Relaxed structures: amorphous SiO2/HfO2 with an oxide layer of 50% Li and 50% Tc

Each slab has the added oxide between SiO2 below and HfO2 above. Learned potentials melted, quenched and relaxed it. DFT then relaxed only its middle, for up to 12 steps.

A slab (Hf24Li4O112Si24Tc4), relaxed in r2SCAN:
168
Lattice="10.5 0 0 0 10.5 0 0 0 30" pbc="T T F"
O 6.88 1.986 5.297
O 9.453 3.037 5.287
O 0.9 5.006 5.391
O 8.8 5.603 5.512
O 7.811 8.13 5.532
O 8.746 0.333 5.67
O 3.539 5.602 5.689
O 6.226 5.941 5.791
O 4.389 0.881 5.95
Si 8.409 1.913 5.873
Si 9.922 4.499 5.907
O 1.839 7.519 5.901
O 4.967 3.49 5.996
Si 7.684 6.596 6.134
Si 5.539 1.998 6.22
Si 2.026 5.938 6.154
O 10.185 8.838 6.22
O 2.057 10.131 6.202
Si 4.941 5.082 6.307
Si 8.664 9.329 6.281
Si 1.22 8.806 6.644
Si 3.386 0.126 6.991
O 8.416 2.32 7.444
O 10.035 4.465 7.536
O 7.998 6.759 7.748
O 3.985 9.291 7.677
O 5.978 1.661 7.766
O 1.813 5.718 7.755
O 8.048 9.364 7.801
O 4.933 5.23 7.91
O 3.024 1.074 8.235
O 1.68 3.224 8.333
O 1.264 8.725 8.265
Si 0.859 4.606 8.45
O 5.887 7.891 8.46
Si 7.259 2.281 8.56
Si 7.469 8.053 8.6
Si 4.512 8.521 8.978
Si 2.802 2.37 9.137
O 6.823 3.796 9.058
Li 8.631 5.102 9.068
Si 5.255 4.349 9.218
O 4.215 3.137 9.296
O 3.581 7.277 9.438
O 10.11 10.422 9.431
Si 0.717 9.247 9.687
O 7.876 1.477 9.77
O 0.296 4.88 9.945
O 7.79 8.064 10.167
O 4.804 9.427 10.284
Si 9.155 0.76 10.471
O 5.137 5.336 10.465
O 0.068 7.997 10.474
O 2.217 2.043 10.565
O 1.926 9.792 10.609
Si 3.882 6.346 10.753
O 2.577 5.446 11.002
O 10.1 1.873 11.137
Si 1.084 5.029 11.455
O 8.485 10.25 11.496
Si 1.1 2.088 11.736
Si 7.839 8.792 11.678
Si 4.8 8.901 11.85
O 4.35 7.339 11.91
Si 10.469 7.714 12.104
O 1.088 3.627 12.245
O 0.266 6.138 12.244
O 6.356 8.954 12.308
Si 2.042 9.883 12.256
O 8.924 7.944 12.509
O 3.615 9.69 12.629
O 1.487 0.848 12.699
O 1.068 8.691 12.792
O 4.44 1.957 12.934
O 7.889 2.016 13.637
O 2.491 6.173 13.797
O 7.272 6.342 13.932
O 9.344 10.287 14.288
Tc 4.467 1.835 14.628
Tc 8.835 1.3 14.857
O 5.162 0.341 15.096
O 9.754 6.26 15.071
O 2.865 1.926 15.199
O 10.221 2.273 15.157
O 5.386 3.167 15.265
O 4.718 5.774 15.311
Tc 2.994 6.085 15.407
Tc 8.1 6.276 15.398
O 2.198 4.719 16.097
O 2.596 7.59 16.134
O 7.603 4.773 16.182
O 7.884 1.089 16.299
Li 1.264 2.709 16.284
O 7.662 7.689 16.326
Li 5.478 9.714 16.72
Hf 5.378 4.493 17.006
O 4.07 3.243 17.785
O 3.978 5.911 17.832
O 4.157 9.282 17.903
O 1.372 2.883 18.14
O 6.518 3.069 18.1
O 9.085 2.736 18.241
O 6.441 5.837 18.165
O 9.039 6.254 18.237
O 1.497 9.607 18.222
O 9.186 9.747 18.167
O 6.688 9.778 18.2
O 1.44 6.228 18.305
Hf 2.647 8.015 18.434
Hf 8.043 0.954 18.529
Hf 8.054 8.089 18.542
Hf 2.562 4.475 18.564
Li 2.543 0.815 18.694
Hf 8.061 4.468 18.684
O 4.224 0.972 19.602
Hf 5.202 9.687 19.605
Hf 0.119 2.663 19.735
Hf 5.234 2.674 19.724
Hf 0.178 9.773 19.72
Hf 5.241 6.176 19.805
Hf 0.041 6.276 19.773
O 4.095 7.849 19.925
O 9.42 0.953 19.97
O 4.13 4.454 20.008
O 9.436 8.029 19.991
O 6.726 1.111 20.099
O 9.496 4.484 20.057
O 6.683 7.891 20.062
O 1.393 0.99 20.21
O 1.452 4.458 20.238
O 1.45 7.972 20.198
O 6.741 4.48 20.257
O 0.299 2.718 21.85
O 5.549 2.723 21.859
O 0.297 6.221 21.851
O 5.549 6.223 21.858
O 0.299 9.722 21.855
O 5.551 9.725 21.858
O 2.829 2.724 22.046
O 2.83 9.721 22.049
O 8.078 2.725 22.052
O 2.829 6.222 22.05
O 8.079 6.226 22.058
O 8.08 9.727 22.053
Hf 1.715 0.972 22.331
Hf 6.964 0.975 22.341
Hf 1.716 4.471 22.332
Hf 6.966 4.475 22.343
Hf 1.716 7.972 22.334
Hf 6.967 7.976 22.34
Hf 4.3 2.722 23.441
Hf 9.554 2.722 23.439
Hf 4.303 6.221 23.442
Hf 9.556 6.223 23.442
Hf 4.302 9.722 23.441
Hf 9.554 9.725 23.441
O 0.352 0.973 23.811
O 5.6 0.972 23.818
O 0.352 4.47 23.807
O 5.601 4.474 23.817
O 0.352 7.968 23.81
O 5.6 7.972 23.814
O 3.157 0.975 23.857
O 8.409 0.976 23.866
O 3.157 4.472 23.863
O 8.411 4.473 23.868
O 3.158 7.973 23.864
O 8.41 7.979 23.868

A slab (Hf24Li4O112Si24Tc4), relaxed in r2SCAN:
168
Lattice="10.5 0 0 0 10.5 0 0 0 31" pbc="T T F"
O 8.882 0.385 5.5
O 0.942 1.291 5.593
O 3.593 0.827 5.727
O 0.524 9.231 5.722
O 6.196 0.616 5.812
O 0.556 6.672 5.954
Si 10.387 0.167 6.08
O 2.601 3.229 6.235
Si 7.65 1.052 6.346
Si 2.325 1.642 6.336
O 7.774 2.646 6.293
O 9.667 4.363 6.451
O 2.803 8.039 6.459
O 5.389 7.23 6.642
Si 1.197 8.036 6.575
Si 4.857 0.524 6.711
O 7.023 5.058 6.716
O 4.294 5.002 7.047
Si 0.125 5.529 7.021
Si 8.195 3.984 7.072
Si 5.708 5.776 7.304
Si 4.173 8.086 7.319
O 4.696 9.592 7.412
Si 2.924 4.26 7.45
O 10.269 0.291 7.69
O 1.544 5.079 7.681
O 7.701 0.554 7.898
O 2.305 1.253 7.939
O 4.858 1.587 7.968
O 9.619 6.216 8.114
O 0.794 8.129 8.172
O 8.791 8.791 8.594
Si 8.999 10.402 8.6
O 8.339 3.732 8.669
Si 3.509 1.893 8.846
O 3.883 7.493 8.813
O 3.242 3.494 8.855
O 5.988 5.991 8.891
Si 9.894 7.629 8.851
Si 5.01 6.916 9.84
O 9.31 0.469 10.041
Si 8.641 3.672 10.25
O 3.514 1.189 10.282
O 9.899 7.301 10.441
O 5.838 8.146 10.546
O 10.184 3.2 10.563
O 7.73 2.442 10.857
O 4.218 6.004 10.895
O 8.384 5.144 10.953
Si 8.412 1.007 11.275
Si 8.968 6.552 11.542
O 7.391 10.267 11.52
Si 2.888 0.892 11.743
Si 6.716 8.799 11.752
O 1.713 5.441 11.905
O 1.699 1.98 11.96
Si 0.171 2.503 11.977
O 2.266 9.925 11.989
O 7.862 7.655 12.067
Si 3.22 6.036 12.171
O 9.579 1.342 12.37
O 3.062 7.567 12.63
O 4.201 0.94 12.741
O 9.871 6.239 12.883
O 5.733 9.141 13.017
O 0.033 3.685 13.06
Si 0.633 5.182 13.107
Si 2.266 8.844 13.238
O 3.883 5.122 13.309
O 7.008 2.082 13.582
Si 4.767 10.265 13.71
O 0.91 8.595 13.948
O 6.219 6.366 14.114
Li 9.814 7.926 14.129
O 3.428 9.472 14.318
O 1.377 5.304 14.527
O 8.015 4.305 14.838
Tc 6.875 3.062 14.956
Hf 3.225 4.509 15.043
O 5.352 0.275 15.125
O 2.53 2.69 15.133
O 5.27 3.759 15.132
O 7.99 8.161 15.186
Tc 6.613 7.213 15.493
O 5.244 8.145 16.045
O 7.25 2.131 16.349
O 2.671 6.368 16.3
O 10.289 9.338 16.423
Hf 4.174 10.001 16.535
O 2.22 0.058 16.743
O 6.957 6.076 16.776
Hf 2.344 2.217 17.014
O 0.806 4.156 17.071
O 3.378 4.114 17.151
O 0.341 1.482 17.267
Tc 1.382 5.75 17.307
O 0.07 6.785 17.267
O 4.24 1.365 17.41
Li 8.059 1.196 17.66
Tc 0.438 10.248 17.653
O 4.855 9.538 18.399
O 1.482 9.31 18.788
O 9.558 10.38 18.815
O 8.202 4.38 18.931
Hf 7.089 5.938 18.896
O 2.071 5.839 18.981
O 5.099 5.969 19.013
O 7.997 7.704 18.981
O 2.35 2.671 19.1
Hf 3.94 4.326 19.085
Hf 5.026 1.034 19.242
Li 4.281 7.73 19.234
Li 6.984 9.289 19.237
O 7.037 0.72 19.295
O 5.256 2.985 19.387
O 10.034 2.417 20.076
O 10.098 5.985 20.242
Hf 8.714 0.901 20.598
O 3.572 0.591 20.706
Hf 9.153 4.155 20.662
Hf 9.026 7.656 20.726
Hf 1.983 9.478 20.845
Hf 1.508 2.421 20.885
O 3.204 7.738 20.851
O 3.197 4.47 20.959
Hf 1.538 6.057 21.02
O 7.566 6.066 20.987
O 0.744 0.52 21.122
O 7.703 2.566 21.149
O 7.929 9.455 21.092
O 0.573 8.042 21.154
O 0.699 4.196 21.43
O 5.207 9.489 22.192
O 5.131 2.494 22.258
O 5.126 5.999 22.285
O 8.602 0.77 22.689
O 2.638 2.405 22.726
O 8.614 4.345 22.69
O 8.594 7.652 22.723
Hf 4.223 0.742 22.795
Hf 4.199 4.245 22.779
O 2.611 6.095 22.809
Hf 4.194 7.743 22.767
O 2.72 9.529 22.791
Hf 7.097 2.502 23.067
Hf 7.096 6.005 23.067
Hf 7.096 9.503 23.07
O 6.206 0.752 23.692
O 0.182 2.493 23.724
O 6.208 4.253 23.685
O 0.181 5.998 23.726
O 6.206 7.752 23.694
O 0.18 9.496 23.735
Hf 9.618 0.75 24.44
Hf 9.62 4.251 24.427
Hf 9.618 7.751 24.436
O 3.259 0.749 24.613
O 3.261 4.253 24.612
O 3.263 7.751 24.623
Hf 1.932 2.498 24.66
Hf 1.933 5.999 24.662
Hf 1.933 9.496 24.665
O 8.404 2.5 24.786
O 8.402 5.995 24.782
O 8.402 9.497 24.793
O 0.893 0.751 25.509
O 0.893 4.246 25.5
O 0.892 7.745 25.507

A slab (Hf24Li4O112Si24Tc4), relaxed in r2SCAN:
168
Lattice="10.5 0 0 0 10.5 0 0 0 30" pbc="T T F"
O 8.595 2.858 5.248
O 0.786 3.398 5.424
O 10.207 0.818 5.512
O 5.875 2.416 5.569
O 2.65 5.409 5.587
O 3.262 2.797 5.723
O 3.583 8.041 5.796
O 1.741 9.798 5.788
Si 10.053 2.413 5.85
O 4.184 0.282 6.008
Si 7.246 3.088 6.149
Si 2.167 3.931 6.128
O 9.866 8.601 6.207
Si 4.482 1.883 6.253
Si 0.245 10.005 6.322
O 7.181 4.684 6.432
O 5.073 6.066 6.36
Si 3.532 6.531 6.4
O 7.477 7.368 6.398
Si 3.209 9.513 6.384
Si 6.567 6.095 6.935
Si 8.673 8.107 7.23
O 10.048 2.59 7.46
O 7.49 2.323 7.558
O 4.572 2.184 7.843
O 2.063 4.099 7.762
O 2.935 6.519 7.921
O 0.291 10.341 7.913
O 3.147 9.309 7.986
O 8.343 9.506 8.025
Si 8.811 2.454 8.48
O 8.938 7.068 8.5
O 6.499 6.269 8.556
Si 2.335 5.307 8.833
Si 9.527 10.202 8.922
O 4.954 0.017 9.342
Si 4.924 1.635 9.304
O 9.069 1.167 9.402
O 8.8 3.748 9.399
Si 3.739 9.449 9.467
O 0.97 5.697 9.609
Si 7.671 6.817 9.562
Li 1.946 1.356 9.822
O 6.286 2.203 9.918
O 3.397 4.921 10.005
O 4.255 8.13 10.209
O 7.349 8.24 10.25
O 10.02 9.411 10.2
O 3.692 2.066 10.309
O 2.526 10.099 10.379
O 7.823 5.683 10.714
Si 8.571 4.248 10.924
Si 0.571 5.799 11.207
O 7.274 0.251 11.347
Si 6.804 1.794 11.43
O 0.046 7.272 11.514
O 10.008 4.625 11.553
Si 3.383 5.128 11.649
Si 7.286 9.143 11.642
O 7.842 3.023 11.738
Si 10.156 8.813 11.723
Si 4.505 7.913 11.838
Si 3.919 2.152 11.979
O 1.899 5.57 12.072
O 4.411 6.315 12.056
Si 2.391 10.02 12.059
O 5.453 1.814 12.335
O 3.648 3.686 12.325
O 5.915 8.554 12.263
O 8.694 8.875 12.383
O 0.84 9.746 12.35
O 2.892 1.008 12.517
O 3.321 8.798 12.525
O 0.431 2.433 14.027
O 7.049 10.146 14.168
O 10.348 8.281 14.417
O 4.303 4.928 14.775
O 9.742 4.765 14.945
O 5.078 8.374 14.937
O 7.034 5.131 15.159
Tc 10.105 3.134 15.336
Tc 6.518 9.131 15.438
O 8.657 2.27 15.655
O 7.731 7.949 15.747
O 2.241 8.306 15.687
Tc 5.521 4.966 15.952
Li 8.68 6.136 15.956
Tc 0.553 8.346 15.952
O 0.106 9.83 16.719
O 0.565 3.095 16.767
O 5.493 3.466 16.818
O 10.496 6.911 16.78
O 6.197 10.134 16.83
O 5.298 6.393 16.921
Li 8.164 1.351 17.316
Li 3.191 8.21 17.337
O 1.656 8.37 18.524
O 1.568 1.371 18.746
O 6.892 1.441 18.676
O 9.556 1.357 18.658
O 1.59 4.912 18.728
O 6.861 4.915 18.711
O 9.611 4.904 18.727
O 4.353 8.434 18.712
O 4.404 1.376 18.799
O 6.831 8.355 18.79
O 4.372 4.883 18.888
O 9.651 8.398 18.886
Hf 0.468 3.159 19.035
Hf 5.643 3.154 19.104
Hf 0.383 6.619 19.079
Hf 5.694 6.624 19.139
Hf 0.398 10.148 19.061
Hf 5.704 10.162 19.079
Hf 8.266 4.884 20.246
Hf 3.007 1.377 20.25
Hf 8.278 1.42 20.271
Hf 2.971 4.902 20.283
Hf 3.014 8.399 20.265
Hf 8.238 8.384 20.294
O 1.885 3.139 20.496
O 7.121 3.149 20.52
O 1.861 6.694 20.49
O 1.867 10.087 20.477
O 7.14 10.18 20.501
O 7.139 6.614 20.571
O 4.396 3.111 20.736
O 9.678 3.119 20.671
O 9.662 6.601 20.725
O 4.4 6.703 20.727
O 4.415 10.114 20.711
O 9.673 10.211 20.716
O 3.264 1.393 22.403
O 8.514 1.398 22.397
O 3.26 4.896 22.401
O 8.508 4.898 22.398
O 3.262 8.396 22.404
O 8.511 8.39 22.401
O 0.539 1.391 22.599
O 5.791 1.393 22.59
O 0.537 4.893 22.604
O 5.787 4.893 22.591
O 0.539 8.386 22.602
O 5.789 8.393 22.592
Hf 4.673 3.142 22.882
Hf 9.925 3.142 22.885
Hf 4.673 6.643 22.881
Hf 9.923 6.639 22.891
Hf 4.673 10.143 22.885
Hf 9.926 10.14 22.884
Hf 2.01 1.39 23.989
Hf 7.26 1.393 23.98
Hf 2.011 4.89 23.99
Hf 7.257 4.892 23.982
Hf 2.011 8.389 23.991
Hf 7.258 8.391 23.983
O 0.862 3.141 24.415
O 3.304 3.141 24.355
O 6.11 3.142 24.408
O 8.552 3.144 24.354
O 0.864 6.64 24.422
O 3.307 6.643 24.358
O 6.111 6.643 24.407
O 8.552 6.641 24.362
O 0.862 10.138 24.414
O 3.304 10.145 24.36
O 6.112 10.143 24.409
O 8.552 10.145 24.351

A slab (Hf24Li4O112Si24Tc4), relaxed in r2SCAN:
168
Lattice="10.5 0 0 0 10.5 0 0 0 30" pbc="T T F"
O 8.186 3.61 5.338
O 2.804 2.815 5.356
O 5.684 2.677 5.504
O 4.209 0.537 5.567
O 9.304 6.249 5.594
O 7.726 0.898 5.722
O 0.268 4.088 5.678
O 0.856 7.983 5.779
Si 4.201 2.12 5.929
Si 7.235 2.443 6.012
Si 9.264 4.665 6.011
O 8.827 8.846 6.021
O 6.186 9.282 6
O 3.549 8.567 6.087
Si 1.425 3.113 6.248
Si 9.853 7.605 6.33
Si 4.667 9.713 6.388
Si 7.643 9.903 6.413
O 0.707 1.694 6.642
Si 2.077 8.446 6.763
O 1.689 9.894 7.367
O 4.124 2.274 7.535
O 7.365 2.613 7.635
O 1.978 3.761 7.633
O 8.797 4.752 7.566
Si 0.971 0.713 7.925
O 2.145 7.383 7.995
O 10.065 7.369 7.957
O 4.688 10.034 7.977
O 7.71 10.076 8.024
Si 2.926 2.761 8.502
Si 7.881 3.848 8.552
O 10.11 0.345 8.688
O 1.993 1.491 8.932
Si 0.854 7.152 8.96
O 6.691 4.64 9.257
Si 8.662 10.341 9.301
Si 4.468 9.99 9.563
O 8.928 3.297 9.651
O 3.494 3.484 9.792
O 0.974 5.773 9.803
O 2.989 9.542 9.977
O 0.797 8.312 10.079
O 7.885 0.944 10.217
O 5.534 8.963 10.176
O 4.732 0.923 10.285
O 8.775 9.086 10.33
Si 6.627 5.138 10.802
O 6.333 6.678 10.783
Li 1.332 1.915 10.877
Si 1.675 9.375 10.922
Si 9.157 3.678 11.202
O 0.935 0.22 11.326
O 0.279 3.82 11.332
Si 3.869 3.849 11.338
Si 1.149 5.235 11.346
O 5.386 4.366 11.471
O 8.114 4.911 11.471
Si 5.846 8.036 11.45
O 2.687 4.874 11.716
Si 7.826 1.198 11.819
Si 4.761 1.151 11.904
Si 8.588 8.989 11.967
O 3.811 2.451 12.163
O 8.727 2.483 12.173
O 6.311 1.387 12.319
O 2.171 8.677 12.329
O 7.045 8.665 12.296
O 4.607 7.835 12.444
O 0.54 6.174 12.464
O 8.688 0.031 12.555
O 9.62 8.088 12.741
O 4.149 10.408 12.711
Li 0.047 0.5 12.929
Si 3.596 8.918 13.105
Li 0.838 8.223 13.669
Tc 9.522 6.232 13.778
O 9.64 4.552 13.909
O 7.87 6.501 13.929
O 4.339 5.006 14.102
O 1.409 1.983 14.232
O 0.592 9.984 14.54
O 3.326 8.746 14.644
O 10.324 6.892 15.112
Tc 1.319 0.783 15.42
O 6.196 0.327 15.54
O 8.171 8.94 15.565
Tc 3.902 5.031 15.733
O 2.845 3.758 16.025
O 2.862 0.373 16.05
O 3.084 6.551 16.117
Tc 6.772 9.459 16.326
O 5.531 8.211 16.418
O 0.253 1.309 16.674
O 5.328 4.89 16.687
Hf 3.19 8.561 16.666
O 1.391 8.804 17.196
O 7.046 9.745 18.039
O 4.086 9.475 18.306
O 6.794 3.181 18.614
O 6.796 6.507 18.625
O 9.565 6.503 18.637
O 4.246 6.628 18.63
O 1.47 3.084 18.655
O 9.5 3.107 18.68
O 4.219 3.237 18.654
O 1.544 6.392 18.657
O 9.823 10.024 18.699
Hf 0.189 1.458 18.855
Hf 5.633 4.73 18.948
Hf 0.351 8.117 18.863
Hf 5.628 8.1 18.966
Li 5.624 1.759 19.117
Hf 0.374 4.763 19.106
O 1.892 0.933 19.791
O 7.202 1.123 20.135
Hf 2.994 2.957 20.078
Hf 8.078 3.008 20.127
O 1.918 8.421 20.122
Hf 2.948 6.473 20.174
Hf 8.217 6.516 20.167
Hf 3.242 10.033 20.189
Hf 8.372 10.058 20.203
O 7.151 8.401 20.279
O 1.846 4.733 20.502
O 7.079 4.815 20.485
O 4.319 1.243 20.604
O 9.706 1.318 20.628
O 4.371 4.857 20.625
O 9.676 8.223 20.623
O 4.471 8.279 20.641
O 9.613 4.828 20.657
O 3.234 3.026 22.288
O 8.485 3.033 22.291
O 3.239 6.531 22.287
O 8.487 6.53 22.292
O 3.237 10.037 22.291
O 8.489 10.03 22.292
O 0.513 3.031 22.487
O 5.763 3.029 22.485
O 0.515 6.529 22.481
O 5.765 6.532 22.488
O 0.515 10.03 22.489
O 5.767 10.031 22.482
Hf 4.648 1.279 22.775
Hf 9.901 1.28 22.775
Hf 4.652 4.78 22.771
Hf 9.899 4.78 22.775
Hf 4.653 8.282 22.773
Hf 9.901 8.279 22.776
Hf 1.986 3.029 23.874
Hf 7.234 3.029 23.875
Hf 1.987 6.528 23.87
Hf 7.237 6.529 23.878
Hf 1.987 10.03 23.877
Hf 7.236 10.03 23.875
O 8.528 1.282 24.246
O 3.281 4.779 24.241
O 3.281 8.282 24.242
O 8.531 8.28 24.248
O 0.838 1.281 24.302
O 3.28 1.281 24.251
O 6.087 1.279 24.301
O 0.84 4.783 24.3
O 6.089 4.78 24.3
O 8.53 4.782 24.25
O 0.84 8.277 24.301
O 6.09 8.284 24.303

A slab (Hf24Li4O112Si24Tc4), relaxed in r2SCAN:
168
Lattice="10.5 0 0 0 10.5 0 0 0 30" pbc="T T F"
O 7.322 1.73 5.308
O 6.641 9.567 5.387
O 9.236 10.458 5.416
O 0.609 8.67 5.532
O 7.77 4.581 5.625
O 7.495 7.1 5.573
O 1.306 0.767 5.776
O 10.034 6.24 5.839
Si 7.697 0.242 5.86
O 2.22 6.694 6.033
O 4.83 7.526 5.975
Si 6.352 8.117 6.119
Si 0.179 10.134 6.071
O 3.028 2.708 6.246
Si 7.357 3.101 6.214
Si 8.454 5.959 6.215
O 4.219 4.967 6.335
Si 0.727 7.261 6.333
Si 3.73 6.478 6.6
O 5.844 3.1 6.831
Si 1.938 1.7 6.948
Si 4.263 3.494 7.002
O 8.655 2.882 7.143
O 7.672 0.173 7.494
O 0.671 2.4 7.749
O 6.643 8.289 7.702
O 0.143 10.117 7.701
O 8.443 6.073 7.849
O 0.541 7.594 7.934
O 2.887 0.908 8.034
O 3.634 6.554 8.197
Si 9.725 2.888 8.33
Si 7.491 9.409 8.503
O 3.903 3.24 8.595
Si 0.024 8.908 8.782
O 10.012 4.357 8.965
O 8.923 8.774 8.972
Si 3.673 1.74 9.18
Si 8.644 5.227 9.191
O 5.117 1.068 9.328
O 7.482 4.069 9.473
O 9.122 2.069 9.631
Si 3.776 6.96 9.732
O 6.922 9.874 9.924
O 4.331 8.487 9.96
O 0.85 9.116 10.134
Si 6.047 0.567 10.53
Si 8.005 2.888 10.518
O 4.814 5.973 10.5
O 8.703 6.106 10.54
O 2.335 6.949 10.539
O 2.931 1.697 10.598
O 6.914 1.824 11.058
Si 1.633 8.239 11.259
Si 4.38 8.981 11.532
O 5.157 10.387 11.707
O 8.521 3.768 11.79
O 2.81 9.138 11.946
Si 2.195 2.019 11.992
Si 8.33 5.388 11.98
Si 5.27 6.208 12.057
O 2.33 3.638 12.157
O 0.877 1.297 12.325
O 6.774 5.716 12.31
O 5.116 7.801 12.363
O 0.529 7.904 12.387
Li 10.448 10.391 12.857
O 4.187 5.39 12.954
O 9.367 5.944 13.063
Si 2.731 4.772 13.222
O 3.338 1.577 13.285
O 1.507 5.744 13.419
Si 0.216 6.734 13.51
O 9.125 10.119 14.184
O 2.963 3.923 14.681
O 3.284 7.565 14.775
Tc 3.455 2.215 14.938
O 7.28 4.351 14.886
O 0.036 7.334 14.954
O 5.961 7.254 15.173
O 5.003 2.053 15.522
O 6.695 10.286 15.571
Tc 8.39 10.24 15.723
O 9.776 3.632 15.785
O 2.405 1.476 16.004
Tc 4.478 7.385 15.957
Tc 8.229 4.195 16.269
O 8.906 1.157 16.507
O 8.861 8.91 16.744
O 4.16 5.903 16.82
O 8.49 5.747 16.957
Hf 0.308 7.337 16.955
O 4.459 8.836 16.957
Li 0.51 4.023 17.337
Li 5.62 10.423 17.293
O 7.355 3.122 17.367
O 1.381 5.782 17.372
O 1.706 8.543 17.381
O 7.037 0.144 18.588
O 6.756 7.642 18.611
O 4.34 0.417 18.658
O 1.767 3.55 18.658
O 9.582 3.554 18.661
O 4.288 3.7 18.73
Hf 2.994 5.354 18.729
O 9.709 7.435 18.701
O 1.825 0.406 18.797
Hf 3.023 9.188 18.804
O 9.542 0.184 18.877
Hf 8.394 1.882 18.934
O 3.796 7.241 19.015
Hf 8.155 8.969 19.141
Li 8.336 5.699 19.189
Hf 2.956 2.016 19.26
O 6.776 2.197 20.106
O 6.67 5.465 20.074
O 1.527 5.611 20.14
Hf 5.545 7.261 20.175
O 1.528 8.84 20.218
Hf 0.437 0.202 20.304
Hf 5.666 0.276 20.261
Hf 0.311 3.776 20.252
Hf 5.565 3.884 20.322
Hf 0.298 7.196 20.398
O 4.267 9.17 20.618
O 1.506 2.037 20.673
O 9.467 1.996 20.715
O 4.183 5.43 20.722
O 6.798 9.065 20.656
O 4.283 1.971 20.789
O 9.561 5.492 20.767
O 9.5 8.963 20.791
O 0.146 0.259 22.412
O 5.395 0.259 22.402
O 0.144 3.757 22.409
O 5.393 3.762 22.402
O 0.146 7.262 22.408
O 5.394 7.258 22.4
O 2.867 0.262 22.595
O 8.12 0.26 22.602
O 2.863 3.76 22.594
O 8.118 3.761 22.602
O 2.868 7.26 22.602
O 8.116 7.263 22.596
Hf 3.983 2.011 22.881
Hf 9.235 2.011 22.893
Hf 3.981 5.509 22.883
Hf 9.231 5.513 22.887
Hf 3.984 9.012 22.881
Hf 9.236 9.01 22.892
Hf 1.402 0.259 23.993
Hf 6.647 0.258 23.988
Hf 1.397 3.758 23.991
Hf 6.644 3.76 23.988
Hf 1.397 7.259 23.992
Hf 6.644 7.259 23.987
O 0.103 2.011 24.369
O 2.547 2.01 24.41
O 5.351 2.012 24.355
O 7.792 2.01 24.414
O 0.1 5.514 24.36
O 2.542 5.506 24.412
O 5.347 5.51 24.359
O 7.79 5.512 24.411
O 0.105 9.009 24.367
O 2.548 9.013 24.411
O 5.352 9.011 24.356
O 7.793 9.008 24.415
